Relaxed point defects in La4Ga2O9 (P21/c)

Each is one defect in a periodic cell, named by the atoms that it adds and removes. Nearby atoms may have rearranged, and its site needn't be the most stable one. Unless it was free, the lattice is the bulk crystal's, which may come from another functional.

Sn in place of one Ga atom (Ga15La32O72Sn, charge -1), loosely relaxed in r2SCAN:
120
Lattice="-4.1064 0 -10.9514 7.985 -11.2124 0.0027 -7.985 -11.2124 -0.0027" pbc="T T T"
O -8.796 -14.197 -10.704
O -0.783 -14.222 -10.702
O -5.358 -14.224 -10.531
O -5.348 -3.06 -10.535
La -3.073 -1.366 -10.15
La -3.104 -12.587 -10.112
La -7.14 -12.584 -10.015
La 0.87 -12.605 -10.013
O 2.918 -11.312 -9.876
O -5.11 -11.307 -9.807
O -9.113 -11.18 -9.815
O -1.139 -11.233 -9.78
O -5.081 -19.59 -9.739
Ga -3.338 -18.92 -9.686
O -5.092 -8.381 -9.656
Ga -3.343 -7.719 -9.65
Ga 1.151 -7.747 -9.579
Ga -6.843 -7.753 -9.542
O -6.991 -17.215 -9.028
O -3.174 -17.21 -9.014
O -7.006 -6.002 -9.035
O -3.164 -6.005 -9.01
La -1.051 -15.852 -8.863
La -1.07 -4.644 -8.847
La -5.118 -15.67 -8.61
La -5.106 -4.5 -8.611
O -2.871 -14.356 -8.382
O -2.885 -3.137 -8.414
O -2.753 -19.962 -8.28
O 0.633 -14.362 -8.19
O -7.366 -14.348 -8.196
O -2.802 -8.759 -8.217
O 0.621 -8.779 -8.147
O -7.285 -8.743 -8.037
La 2.93 -10.071 -7.864
La -5.056 -10.1 -7.801
La -1.1 -10.257 -7.565
La -9.111 -10.24 -7.576
O 4.829 -11.615 -7.468
O -7.024 -11.593 -7.389
O -3.153 -11.601 -7.417
O 1.008 -11.612 -7.409
Ga -3.307 -13.346 -6.884
Ga -3.309 -2.139 -6.9
Ga -6.83 -13.31 -6.76
Ga 1.175 -13.324 -6.754
O 2.926 -13.994 -6.747
O -5.068 -13.913 -6.749
O -1.024 -16.755 -6.641
O -5.064 -16.746 -6.584
O -5.087 -5.722 -6.593
O -1.091 -5.535 -6.644
La -3.06 -18.148 -6.484
O 2.943 -8.262 -6.407
La -3.013 -6.999 -6.409
La -7.107 -6.985 -6.287
La 0.957 -7.016 -6.339
O -4.802 -8.649 -5.893
O -1.331 -19.744 -5.768
O -1.288 -8.577 -5.725
O -2.733 -13.81 -5.221
O -2.736 -2.597 -5.233
O -7.281 -13.788 -5.05
O 0.708 -13.771 -5.043
La -5.01 -15.415 -4.67
La 2.989 -15.445 -4.686
La -1.069 -4.229 -4.552
La -1.076 -15.431 -4.548
O 0.987 -16.713 -4.375
O 0.983 -5.539 -4.398
O -3.062 -16.835 -4.336
Sn 3.185 -9.273 -4.318
O 1.15 -8.606 -4.294
O -3.059 -5.641 -4.332
Ga -5.291 -9.103 -4.192
O -7.04 -8.443 -4.212
Ga -0.833 -20.266 -4.091
Ga -0.641 -9.113 -4.098
O -0.949 -10.842 -3.561
O -8.95 -10.805 -3.549
O -5.113 -10.816 -3.545
La -3 -12.161 -3.37
La 4.958 -12.188 -3.316
La 0.91 -12.352 -3.054
La -7.065 -12.311 -3.138
O 2.775 -10.948 -3.059
O 3.188 -13.772 -2.93
O -4.821 -13.649 -2.916
O -4.721 -8.073 -2.765
O -1.343 -13.693 -2.701
O 3.222 -8.017 -2.673
O -1.316 -2.456 -2.717
O -1.238 -19.27 -2.574
O -1.129 -8.091 -2.61
La 1.013 -17.937 -2.352
La 1.062 -6.786 -2.4
La -3.041 -17.756 -2.095
La -3.009 -6.587 -2.137
O -0.93 -5.218 -1.961
O 2.918 -16.475 -1.889
O -0.924 -16.431 -1.92
O 2.894 -5.191 -1.946
Ga -5.26 -14.659 -1.419
Ga 2.739 -14.717 -1.402
Ga -0.775 -14.718 -1.274
Ga -0.767 -3.509 -1.296
O 0.975 -2.818 -1.275
O 0.987 -14.081 -1.238
O -2.992 -11.225 -1.155
O 5.026 -11.243 -1.112
O -7.026 -11.099 -1.117
O 0.856 -11.135 -1.005
La -4.979 -9.823 -0.94
La 2.968 -9.848 -0.881
La -1.062 -21.044 -0.835
La -1.056 -9.82 -0.789
O 1.267 -19.362 -0.437
O 1.214 -8.174 -0.409
O -3.267 -8.227 -0.272
O 4.704 -8.217 -0.294

Sn in place of one Ga atom (Ga15La32O72Sn, charge -3), loosely relaxed in r2SCAN:
120
Lattice="-4.1064 0 -10.9514 7.985 -11.2124 0.0027 -7.985 -11.2124 -0.0027" pbc="T T T"
O -8.767 -14.191 -10.705
O -0.861 -14.148 -10.697
O -5.334 -14.185 -10.549
O -5.389 -3.047 -10.529
La -3.096 -12.595 -10.114
La -7.124 -12.578 -9.986
La 0.851 -12.588 -9.999
La -3.072 -1.362 -10.049
O 2.908 -11.308 -9.852
O -5.089 -11.288 -9.829
O -9.101 -11.16 -9.818
O -1.146 -11.205 -9.781
O -5.078 -19.619 -9.706
Ga -3.345 -18.919 -9.677
O -5.087 -8.365 -9.664
Ga 1.157 -7.769 -9.567
Ga -3.337 -7.712 -9.65
Ga -6.828 -7.706 -9.529
O -6.989 -17.241 -9.019
O -3.175 -17.212 -9.009
O -7.012 -5.96 -9.019
O -3.151 -6.003 -9.008
La -1.074 -15.828 -8.89
La -1.064 -4.656 -8.874
La -5.163 -15.612 -8.587
La -5.048 -4.416 -8.554
O -2.938 -14.346 -8.366
O -2.825 -3.145 -8.392
O -2.735 -19.954 -8.278
O -7.288 -14.417 -8.311
O 0.489 -14.282 -8.215
O -2.783 -8.753 -8.224
O 0.613 -8.785 -8.13
O -7.264 -8.697 -8.018
La -5.07 -10.113 -7.799
La 2.996 -10.141 -7.816
La -1.1 -10.271 -7.56
La -9.08 -10.248 -7.567
O -6.97 -11.583 -7.496
O -3.095 -0.426 -7.536
O -3.167 -11.596 -7.415
O 1.018 -11.591 -7.402
Ga -3.468 -13.328 -6.885
Ga -2.211 -2.04 -6.883
O 2.817 -14.118 -6.792
O -5.233 -13.866 -6.763
Ga -7.333 -13.301 -6.774
Ga 1.163 -13.325 -6.769
O -1.032 -16.731 -6.652
O -5.076 -16.747 -6.583
O -5.067 -5.775 -6.599
O -1.079 -5.563 -6.641
La -3.068 -18.121 -6.493
O 2.961 -8.271 -6.375
La -3.01 -7.008 -6.405
La 0.96 -7.018 -6.345
La -7.102 -6.939 -6.285
O -4.76 -8.693 -5.868
O -1.36 -19.728 -5.746
O -1.289 -8.595 -5.719
O -2.842 -13.802 -5.225
O -2.87 -2.651 -5.181
O 0.622 -13.686 -5.045
O -7.207 -13.842 -4.948
La 3.048 -15.315 -4.821
La -5.081 -15.313 -4.747
La -1.103 -15.398 -4.581
La -1.082 -4.219 -4.55
O 0.967 -16.667 -4.371
O 0.965 -5.56 -4.395
O -3.055 -16.821 -4.34
Sn 3.172 -9.315 -4.342
O 1.143 -8.632 -4.278
O -3.05 -5.645 -4.318
Ga -5.295 -9.099 -4.175
O -7.039 -8.426 -4.227
Ga -0.829 -20.262 -4.086
Ga -0.652 -9.115 -4.087
O -8.943 -10.806 -3.557
O -5.132 -10.803 -3.498
O -0.97 -10.84 -3.546
La -3.03 -12.155 -3.359
La 4.944 -12.206 -3.334
La 0.894 -12.352 -3.052
La -7.074 -12.325 -3.092
O 2.768 -10.974 -3.026
O 3.192 -13.801 -2.912
O -4.833 -13.648 -2.883
O -4.737 -8.057 -2.752
O -1.381 -13.693 -2.711
O 3.249 -8.035 -2.719
O -1.315 -2.448 -2.696
O -1.229 -19.269 -2.566
O -1.135 -8.081 -2.607
La 1.018 -17.901 -2.363
La 1.064 -6.777 -2.408
La -3.047 -17.748 -2.125
La -3.025 -6.571 -2.128
O -0.934 -5.211 -1.956
O -0.946 -16.43 -1.909
O 2.877 -5.215 -1.874
O 2.914 -16.519 -1.687
Ga -5.271 -14.666 -1.395
Ga 2.717 -14.729 -1.394
Ga -0.797 -14.712 -1.287
O 0.964 -14.084 -1.281
Ga -0.774 -3.506 -1.274
O -2.992 -11.205 -1.156
O 0.966 -2.828 -1.221
O 5.027 -11.233 -1.113
O -7.036 -11.097 -1.077
O 0.851 -11.128 -1.004
La 2.975 -9.851 -0.887
La -4.99 -9.82 -0.913
La -1.061 -21.037 -0.813
La -1.062 -9.811 -0.781
O 1.234 -19.359 -0.443
O 1.226 -8.163 -0.413
O 4.712 -8.217 -0.294
O -3.273 -8.21 -0.25

Sn in place of one Ga atom (Ga15La32O72Sn, charge -2, atomic moments summing to 0.4 μB), loosely relaxed in r2SCAN:
120
Lattice="-4.1064 0 -10.9514 7.985 -11.2124 0.0027 -7.985 -11.2124 -0.0027" pbc="T T T"
O -8.782 -14.213 -10.706
O -0.793 -14.224 -10.7
O -5.345 -14.227 -10.542
O -5.344 -3.059 -10.531
La -3.106 -12.588 -10.136
La -3.069 -1.364 -10.129
La -7.135 -12.587 -10.023
La 0.868 -12.599 -10.001
O -5.115 -11.31 -9.807
O 2.938 -11.322 -9.844
O -9.097 -11.178 -9.82
O -1.161 -11.24 -9.781
O -5.081 -19.597 -9.712
Ga -3.342 -18.926 -9.665
O -5.098 -8.379 -9.66
Ga -3.352 -7.714 -9.655
Ga 1.159 -7.744 -9.563
Ga -6.847 -7.752 -9.546
O -7.01 -6 -9.053
O -6.986 -17.212 -9.009
O -3.18 -17.207 -9.017
O -3.162 -6.005 -9.008
La -1.056 -15.859 -8.856
La -1.067 -4.649 -8.843
La -5.111 -15.673 -8.608
La -5.111 -4.503 -8.611
O -2.87 -14.348 -8.385
O -2.88 -3.15 -8.408
O -2.738 -19.96 -8.266
O 0.645 -14.403 -8.184
O -7.366 -14.345 -8.197
O -2.812 -8.759 -8.224
O 0.607 -8.773 -8.135
O -7.28 -8.743 -8.043
La -5.058 -10.097 -7.807
La 2.909 -10.106 -7.795
La -1.11 -10.262 -7.573
La -9.104 -10.238 -7.58
O 0.948 -11.665 -7.523
O 4.861 -11.633 -7.508
O -7.019 -11.591 -7.393
O -3.163 -11.59 -7.407
Ga -3.307 -13.339 -6.889
Ga -3.303 -2.137 -6.898
O 2.929 -13.989 -6.76
O -5.068 -13.903 -6.754
Ga -6.83 -13.306 -6.762
Ga 1.174 -13.326 -6.764
O -1.02 -16.754 -6.635
O -5.067 -16.726 -6.579
O -5.089 -5.721 -6.594
O -1.095 -5.534 -6.639
La -3.068 -18.164 -6.449
O 2.957 -8.223 -6.442
La -3.019 -6.996 -6.412
La -7.117 -6.999 -6.278
La 0.966 -7.006 -6.324
O -4.816 -8.648 -5.893
O -1.27 -19.729 -5.783
O -1.335 -8.591 -5.729
O -2.728 -13.798 -5.227
O -2.727 -2.588 -5.233
O -7.28 -13.777 -5.051
O 0.71 -13.778 -5.053
La -5.014 -15.401 -4.674
La 2.983 -15.437 -4.69
La -1.072 -15.421 -4.543
La -1.074 -4.218 -4.543
O -3.061 -16.812 -4.353
O 0.989 -16.715 -4.371
Sn 3.146 -9.423 -4.42
O 0.979 -5.505 -4.402
O 1.105 -8.521 -4.288
O -3.066 -5.637 -4.333
Ga -5.3 -9.1 -4.188
O -7.043 -8.439 -4.193
Ga -0.851 -20.27 -4.086
Ga -0.658 -9.095 -4.104
O -8.918 -10.814 -3.555
O -0.945 -10.827 -3.559
O -5.111 -10.813 -3.542
La -2.989 -12.156 -3.375
La 4.962 -12.155 -3.299
La -7.064 -12.317 -3.126
La 0.959 -12.301 -3.085
O 3.205 -13.785 -2.941
O -4.813 -13.645 -2.909
O 2.849 -10.971 -2.881
O -4.724 -8.07 -2.763
O -1.341 -13.679 -2.711
O 3.171 -8.063 -2.697
O -1.303 -2.446 -2.711
O -1.206 -19.278 -2.552
O -1.163 -8.089 -2.606
La 1.074 -6.81 -2.426
La 1.001 -17.939 -2.343
La -3.077 -17.824 -2.16
La -3.015 -6.581 -2.131
O -0.947 -5.21 -1.967
O 2.905 -5.196 -1.967
O 2.911 -16.475 -1.88
O -0.939 -16.427 -1.942
Ga -5.252 -14.671 -1.421
Ga 2.739 -14.712 -1.408
Ga -0.771 -14.715 -1.293
O 0.989 -14.067 -1.269
Ga -0.764 -3.508 -1.293
O 0.983 -2.83 -1.263
O -2.992 -11.229 -1.158
O 5.077 -11.241 -1.07
O -7.018 -11.105 -1.102
O 0.828 -11.126 -1.01
La -4.977 -9.824 -0.942
La 2.981 -9.822 -0.869
La -1.049 -21.043 -0.797
La -1.06 -9.815 -0.798
O 1.272 -19.364 -0.419
O 1.199 -8.163 -0.412
O -3.276 -8.227 -0.272
O 4.716 -8.194 -0.286

Sn in place of one Ga atom (Ga15La32O72Sn, atomic moments summing to 0.7 μB), loosely relaxed in r2SCAN:
120
Lattice="-4.1064 0 -10.9514 7.985 -11.2124 0.0027 -7.985 -11.2124 -0.0027" pbc="T T T"
O -8.801 -14.191 -10.699
O -0.791 -14.213 -10.7
O -5.356 -14.238 -10.526
O -5.342 -3.055 -10.529
La -3.058 -1.386 -10.16
La -3.086 -12.598 -10.118
La -7.13 -12.59 -10.009
La 0.869 -12.617 -10.012
O 2.921 -11.322 -9.886
O -5.081 -11.313 -9.824
O -9.115 -11.188 -9.802
O -1.13 -11.216 -9.774
O -5.085 -19.591 -9.722
Ga -3.335 -18.926 -9.682
O -5.09 -8.391 -9.646
Ga -3.341 -7.726 -9.636
Ga 1.146 -7.748 -9.554
Ga -6.84 -7.758 -9.533
O -6.996 -17.215 -9.018
O -3.163 -17.217 -9.007
O -6.999 -6.006 -9.022
O -3.162 -6.009 -8.999
La -1.046 -15.851 -8.867
La -1.062 -4.642 -8.843
La -5.119 -15.687 -8.608
La -5.105 -4.499 -8.606
O -2.87 -14.361 -8.387
O -2.875 -3.132 -8.404
O -2.78 -19.966 -8.26
O -7.358 -14.358 -8.195
O 0.635 -14.366 -8.194
O -2.788 -8.765 -8.207
O 0.673 -8.768 -8.085
O -7.287 -8.745 -8.025
La 2.935 -10.105 -7.903
La -5.047 -10.111 -7.799
La -1.099 -10.259 -7.556
La -9.107 -10.245 -7.575
O -7.006 -11.607 -7.401
O -3.147 -11.61 -7.398
O 1.018 -11.615 -7.42
O 4.812 -11.601 -7.408
Ga -3.308 -13.36 -6.883
Ga -3.311 -2.143 -6.891
Ga -6.821 -13.322 -6.758
Ga 1.178 -13.329 -6.76
O -5.065 -13.961 -6.745
O 2.927 -13.999 -6.738
O -5.072 -16.845 -6.585
O -1.026 -16.766 -6.636
O -5.081 -5.72 -6.582
O -1.074 -5.55 -6.632
La -3.007 -18.145 -6.483
La -3.016 -7.003 -6.399
La -7.085 -6.985 -6.284
La 0.898 -6.977 -6.322
O 2.994 -8.414 -6.189
O -4.81 -8.644 -5.892
O -1.378 -19.78 -5.741
O -1.287 -8.574 -5.719
O -2.738 -13.832 -5.219
O -2.732 -2.609 -5.228
O 0.697 -13.768 -5.051
O -7.28 -13.786 -5.048
La -5.004 -15.436 -4.666
La 2.992 -15.444 -4.673
La -1.067 -15.431 -4.543
La -1.066 -4.229 -4.546
O 0.992 -16.714 -4.374
O 0.986 -5.534 -4.378
O -3.058 -16.852 -4.327
Sn 3.058 -9.152 -4.269
O -3.059 -5.636 -4.327
Ga -5.293 -9.1 -4.188
O 1.086 -8.521 -4.221
O -7.046 -8.44 -4.212
Ga -0.83 -20.263 -4.071
Ga -0.698 -9.083 -4.068
O -0.946 -10.827 -3.556
O -8.948 -10.801 -3.527
O -5.106 -10.812 -3.538
La -2.999 -12.166 -3.376
La 4.994 -12.199 -3.339
O 2.798 -10.911 -3.279
La 0.89 -12.369 -3.077
La -7.051 -12.311 -3.134
O -4.815 -13.66 -2.922
O 3.178 -13.722 -2.922
O -4.734 -8.066 -2.759
O -1.326 -13.681 -2.707
O -1.313 -2.461 -2.715
O -1.241 -19.264 -2.558
O -1.168 -8.076 -2.575
O 3.211 -7.991 -2.631
La 1.017 -17.932 -2.35
La 1.018 -6.726 -2.338
La -3.018 -17.734 -2.066
La -3.029 -6.582 -2.121
O -0.926 -16.421 -1.925
O 2.913 -16.448 -1.911
O -0.94 -5.212 -1.944
O 2.905 -5.192 -1.933
Ga -5.252 -14.658 -1.418
Ga 2.738 -14.695 -1.407
Ga -0.773 -14.709 -1.273
Ga -0.767 -3.503 -1.288
O 0.979 -2.825 -1.279
O 0.985 -14.068 -1.241
O -2.983 -11.231 -1.152
O 4.997 -11.242 -1.127
O -7.022 -11.105 -1.111
O 0.916 -11.129 -1.045
La -4.972 -9.823 -0.933
La -1.053 -21.05 -0.844
La -1.046 -9.822 -0.786
La 2.985 -9.839 -0.847
O 1.257 -19.371 -0.435
O 1.218 -8.18 -0.397
O -3.272 -8.229 -0.26
O 4.689 -8.214 -0.266

Sn in place of one Ga atom (Ga15La32O72Sn, charge +1), loosely relaxed in HSE06:
120
Lattice="-4.1064 0 -10.9514 7.985 -11.2124 0.0027 -7.985 -11.2124 -0.0027" pbc="T T T"
O -8.789 -14.213 -10.71
O -0.798 -14.221 -10.699
O -5.367 -14.275 -10.532
O -5.352 -3.064 -10.534
La -3.041 -1.381 -10.163
La -3.071 -12.596 -10.127
La -7.12 -12.601 -10.014
La 0.87 -12.626 -10.012
O -5.055 -11.326 -9.851
O 2.928 -11.335 -9.889
O -9.104 -11.196 -9.818
O -1.121 -11.199 -9.773
O -5.081 -19.596 -9.722
Ga -3.331 -18.922 -9.685
O -5.087 -8.396 -9.668
Ga -3.348 -7.71 -9.647
Ga -6.832 -7.747 -9.535
Ga 1.165 -7.736 -9.527
O -7.001 -17.219 -8.954
O -3.153 -17.222 -9.002
O -6.994 -6.002 -9.015
O -3.177 -6.003 -8.996
La -1.039 -15.841 -8.85
La -1.072 -4.617 -8.847
La -5.104 -15.692 -8.599
La -5.109 -4.495 -8.598
O -2.874 -14.346 -8.389
O -2.88 -3.124 -8.398
O -2.784 -19.961 -8.263
O -7.352 -14.359 -8.199
O 0.639 -14.352 -8.195
O -2.78 -8.752 -8.234
O -7.278 -8.732 -8.027
O 0.718 -8.742 -8.033
La 2.951 -10.124 -7.921
La -5.045 -10.109 -7.819
La -9.096 -10.242 -7.606
La -1.107 -10.246 -7.559
O -6.984 -11.616 -7.432
O -3.15 -11.612 -7.407
O 1.025 -11.612 -7.425
O 4.822 -11.608 -7.432
Ga -3.317 -13.355 -6.882
Ga -3.323 -2.134 -6.891
Ga -6.812 -13.321 -6.769
Ga 1.182 -13.319 -6.762
O -5.065 -13.995 -6.742
O 2.922 -14.002 -6.735
O -5.082 -16.922 -6.58
O -1.025 -16.783 -6.63
O -5.093 -5.717 -6.575
O -1.064 -5.562 -6.629
La -2.975 -18.158 -6.481
La -3.05 -6.994 -6.411
La 0.85 -6.898 -6.356
La -7.071 -6.978 -6.283
O 3.232 -8.637 -6.006
O -4.806 -8.657 -5.896
O -1.399 -19.829 -5.721
O -1.382 -8.598 -5.718
O -2.744 -13.822 -5.222
O -2.74 -2.59 -5.229
O -7.297 -13.758 -5.066
O 0.685 -13.758 -5.062
La -4.997 -15.453 -4.677
La 2.98 -15.446 -4.675
La -1.068 -15.428 -4.559
La -1.082 -4.207 -4.556
O 0.986 -16.708 -4.375
O 0.973 -5.503 -4.376
O -3.053 -16.852 -4.333
O -3.067 -5.62 -4.332
Ga -5.283 -9.106 -4.193
Sn 2.733 -9.134 -4.224
O -7.033 -8.438 -4.221
O 0.917 -8.407 -4.239
Ga -0.796 -20.283 -4.069
Ga -0.844 -9.069 -4.057
O 2.882 -10.948 -3.597
O -8.948 -10.809 -3.512
O -5.099 -10.812 -3.539
O -0.947 -10.816 -3.542
La -3.004 -12.183 -3.354
La 5.018 -12.242 -3.316
La 0.888 -12.393 -3.087
La -7.03 -12.321 -3.138
O -4.812 -13.689 -2.923
O 3.157 -13.715 -2.904
O -4.74 -8.07 -2.764
O -1.294 -13.679 -2.715
O 3.269 -8.085 -2.692
O -1.295 -2.486 -2.717
O -1.237 -19.284 -2.565
O -1.224 -8.075 -2.551
La 1.013 -17.937 -2.358
La 0.955 -6.657 -2.307
La -3 -17.742 -2.097
La -3.065 -6.577 -2.117
O -0.94 -16.419 -1.938
O 2.889 -16.44 -1.917
O -0.941 -5.212 -1.925
O 2.895 -5.212 -1.937
Ga -5.251 -14.677 -1.42
Ga 2.722 -14.699 -1.398
Ga -0.772 -14.717 -1.276
Ga -0.755 -3.504 -1.277
O 0.986 -2.832 -1.273
O 0.976 -14.057 -1.234
O -2.973 -11.229 -1.146
O 4.979 -11.22 -1.125
O -7.016 -11.106 -1.115
O 0.979 -11.098 -1.09
La -4.962 -9.816 -0.932
La -1.033 -21.062 -0.841
La -1.042 -9.836 -0.788
La 3.015 -9.815 -0.771
O 1.255 -19.364 -0.434
O 1.237 -8.132 -0.407
O -3.291 -8.208 -0.249
O 4.669 -8.159 -0.232

Sn in place of one Ga atom (Ga15La32O72Sn, atomic moments summing to 0.7 μB), relaxed in HSE06:
120
Lattice="-4.1064 0 -10.9514 7.985 -11.2124 0.0027 -7.985 -11.2124 -0.0027" pbc="T T T"
O -8.8 -14.212 -10.7
O -0.789 -14.235 -10.701
O -5.368 -14.261 -10.531
O -5.352 -3.078 -10.536
La -3.055 -1.38 -10.16
La -3.087 -12.587 -10.117
La -7.131 -12.599 -10.011
La 0.869 -12.624 -10.022
O 2.923 -11.333 -9.89
O -5.085 -11.321 -9.826
O -9.114 -11.194 -9.812
O -1.128 -11.214 -9.794
O -5.082 -19.591 -9.733
Ga -3.336 -18.92 -9.681
O -5.086 -8.39 -9.655
Ga -3.343 -7.716 -9.641
Ga 1.154 -7.738 -9.562
Ga -6.831 -7.746 -9.535
O -6.995 -17.216 -9.005
O -3.162 -17.222 -8.992
O -6.994 -6.003 -9.012
O -3.163 -6.007 -8.998
La -1.042 -15.841 -8.846
La -1.064 -4.632 -8.823
La -5.117 -15.684 -8.594
La -5.1 -4.499 -8.597
O -2.876 -14.353 -8.378
O -2.88 -3.123 -8.393
O -2.782 -19.96 -8.263
O -7.356 -14.353 -8.191
O 0.641 -14.357 -8.193
O -2.792 -8.752 -8.215
O 0.676 -8.753 -8.097
O -7.282 -8.732 -8.03
La 2.934 -10.101 -7.913
La -5.05 -10.105 -7.81
La -9.105 -10.236 -7.598
La -1.101 -10.245 -7.584
O -7.004 -11.608 -7.409
O -3.15 -11.612 -7.418
O 1.019 -11.617 -7.433
O 4.812 -11.601 -7.417
Ga -3.318 -13.35 -6.878
Ga -3.322 -2.132 -6.886
Ga -6.819 -13.315 -6.759
Ga 1.179 -13.32 -6.76
O -5.069 -13.963 -6.737
O 2.922 -14.003 -6.731
O -5.075 -16.852 -6.58
O -1.027 -16.775 -6.628
O -5.077 -5.727 -6.577
O -1.061 -5.566 -6.624
La -3.012 -18.149 -6.481
La -3.016 -7.005 -6.398
La -7.081 -6.976 -6.28
La 0.918 -6.985 -6.311
O 3.008 -8.437 -6.175
O -4.789 -8.667 -5.883
O -1.373 -19.796 -5.74
O -1.293 -8.592 -5.717
O -2.745 -13.811 -5.218
O -2.739 -2.596 -5.228
O -7.296 -13.767 -5.057
O 0.682 -13.746 -5.058
La 2.996 -15.452 -4.674
La -5.004 -15.445 -4.668
La -1.072 -15.422 -4.549
La -1.066 -4.222 -4.55
O 0.991 -16.703 -4.376
O 0.984 -5.527 -4.383
O -3.057 -16.841 -4.335
Sn 3.022 -9.156 -4.263
O -3.052 -5.632 -4.331
Ga -5.288 -9.106 -4.186
O 1.071 -8.513 -4.222
O -7.037 -8.437 -4.218
Ga -0.817 -20.272 -4.075
Ga -0.705 -9.092 -4.067
O -8.944 -10.801 -3.516
O -5.109 -10.812 -3.533
O -0.949 -10.827 -3.54
La -3.002 -12.176 -3.347
La 4.992 -12.215 -3.318
O 2.801 -10.907 -3.281
La 0.893 -12.366 -3.069
La -7.047 -12.319 -3.13
O -4.821 -13.672 -2.915
O 3.175 -13.739 -2.913
O -4.732 -8.073 -2.76
O -1.318 -13.688 -2.703
O 3.207 -7.994 -2.65
O -1.307 -2.47 -2.712
O -1.235 -19.275 -2.566
O -1.168 -8.084 -2.576
La 1.015 -17.935 -2.357
La 1.018 -6.728 -2.348
La -3.021 -17.745 -2.09
La -3.03 -6.587 -2.131
O 2.908 -16.452 -1.913
O -0.926 -16.421 -1.928
O -0.934 -5.211 -1.949
O 2.902 -5.19 -1.941
Ga -5.258 -14.667 -1.414
Ga 2.73 -14.707 -1.401
Ga -0.769 -14.717 -1.272
Ga -0.761 -3.509 -1.287
O 0.978 -2.822 -1.27
O 0.983 -14.065 -1.233
O -2.987 -11.226 -1.139
O 5.001 -11.238 -1.124
O -7.019 -11.101 -1.11
O 0.913 -11.121 -1.041
La -4.969 -9.815 -0.932
La 2.985 -9.837 -0.861
La -1.054 -21.06 -0.844
La -1.05 -9.831 -0.782
O 1.274 -19.348 -0.426
O 1.231 -8.159 -0.393
O -3.274 -8.208 -0.254
O 4.688 -8.195 -0.268

Sn in place of one Ga atom (Ga15La32O72Sn, charge -1), relaxed in HSE06:
120
Lattice="-4.1064 0 -10.9514 7.985 -11.2124 0.0027 -7.985 -11.2124 -0.0027" pbc="T T T"
O -8.796 -14.22 -10.706
O -0.783 -14.237 -10.703
O -5.362 -14.244 -10.538
O -5.356 -3.079 -10.542
La -3.102 -12.578 -10.116
La -3.073 -1.357 -10.146
La -7.14 -12.596 -10.021
La 0.869 -12.61 -10.021
O 2.916 -11.319 -9.88
O -5.111 -11.316 -9.814
O -9.109 -11.186 -9.82
O -1.137 -11.233 -9.796
O -5.084 -19.588 -9.746
Ga -3.343 -18.913 -9.685
O -5.088 -8.384 -9.664
Ga -3.343 -7.715 -9.655
Ga 1.152 -7.734 -9.583
Ga -6.832 -7.739 -9.546
O -6.985 -17.215 -9.012
O -3.176 -17.212 -9.001
O -7.001 -5.998 -9.024
O -3.164 -6.008 -9.006
La -1.047 -15.835 -8.841
La -1.063 -4.638 -8.815
La -5.121 -15.667 -8.595
La -5.103 -4.497 -8.6
O -2.879 -14.345 -8.373
O -2.887 -3.129 -8.4
O -2.758 -19.953 -8.284
O -7.362 -14.336 -8.191
O 0.639 -14.35 -8.187
O -2.805 -8.751 -8.222
O 0.626 -8.766 -8.155
O -7.28 -8.728 -8.044
La 2.928 -10.064 -7.868
La -5.056 -10.096 -7.812
La -9.11 -10.228 -7.595
La -1.103 -10.243 -7.593
O 4.826 -11.612 -7.468
O -7.021 -11.591 -7.398
O -3.156 -11.601 -7.427
O 1.007 -11.61 -7.416
Ga -3.32 -13.335 -6.879
Ga -3.318 -2.128 -6.894
Ga -6.828 -13.299 -6.757
Ga 1.177 -13.314 -6.753
O 2.922 -13.995 -6.738
O -5.074 -13.918 -6.741
O -5.067 -16.762 -6.579
O -1.023 -16.757 -6.633
O -5.082 -5.73 -6.587
O -1.084 -5.549 -6.632
La -3.063 -18.153 -6.487
O 2.945 -8.265 -6.392
La -3.004 -7.007 -6.408
La -7.108 -6.979 -6.282
La 0.967 -7.022 -6.327
O -4.785 -8.671 -5.885
O -1.338 -19.763 -5.759
O -1.284 -8.597 -5.728
O -2.738 -13.798 -5.224
O -2.736 -2.588 -5.237
O -7.293 -13.774 -5.056
O 0.696 -13.752 -5.05
La -5.011 -15.426 -4.672
La 2.992 -15.45 -4.688
La -1.08 -15.424 -4.552
La -1.064 -4.231 -4.556
O 0.987 -16.703 -4.379
O 0.989 -5.542 -4.399
O -3.062 -16.832 -4.348
Sn 3.156 -9.287 -4.316
O 1.144 -8.601 -4.294
O -3.056 -5.637 -4.34
Ga -5.288 -9.109 -4.19
O -7.035 -8.441 -4.214
Ga -0.824 -20.275 -4.089
Ga -0.644 -9.115 -4.098
O -0.943 -10.839 -3.555
O -8.944 -10.804 -3.538
O -5.113 -10.816 -3.538
La -2.995 -12.175 -3.351
La 4.962 -12.193 -3.315
La -7.064 -12.316 -3.127
O 2.772 -10.949 -3.053
La 0.91 -12.353 -3.049
O 3.189 -13.779 -2.924
O -4.824 -13.663 -2.909
O -4.722 -8.08 -2.767
O -1.334 -13.7 -2.701
O 3.211 -8.031 -2.692
O -1.314 -2.463 -2.718
O -1.236 -19.282 -2.578
O -1.125 -8.097 -2.609
La 1.01 -17.937 -2.359
La 1.061 -6.786 -2.405
La -3.011 -6.593 -2.153
La -3.044 -17.774 -2.123
O -0.931 -5.214 -1.968
O 2.895 -5.195 -1.956
O 2.913 -16.474 -1.898
O -0.926 -16.43 -1.927
Ga -5.268 -14.672 -1.417
Ga 2.737 -14.724 -1.4
Ga -0.768 -14.724 -1.276
Ga -0.765 -3.513 -1.298
O 0.972 -2.816 -1.268
O 0.989 -14.075 -1.235
O -2.991 -11.219 -1.147
O 5.025 -11.244 -1.116
O -7.024 -11.093 -1.11
O 0.854 -11.126 -1.007
La -4.978 -9.814 -0.936
La 2.968 -9.846 -0.888
La -1.064 -21.055 -0.834
La -1.057 -9.823 -0.787
O 1.274 -19.342 -0.43
O 1.225 -8.161 -0.406
O -3.266 -8.208 -0.269
O 4.7 -8.2 -0.293
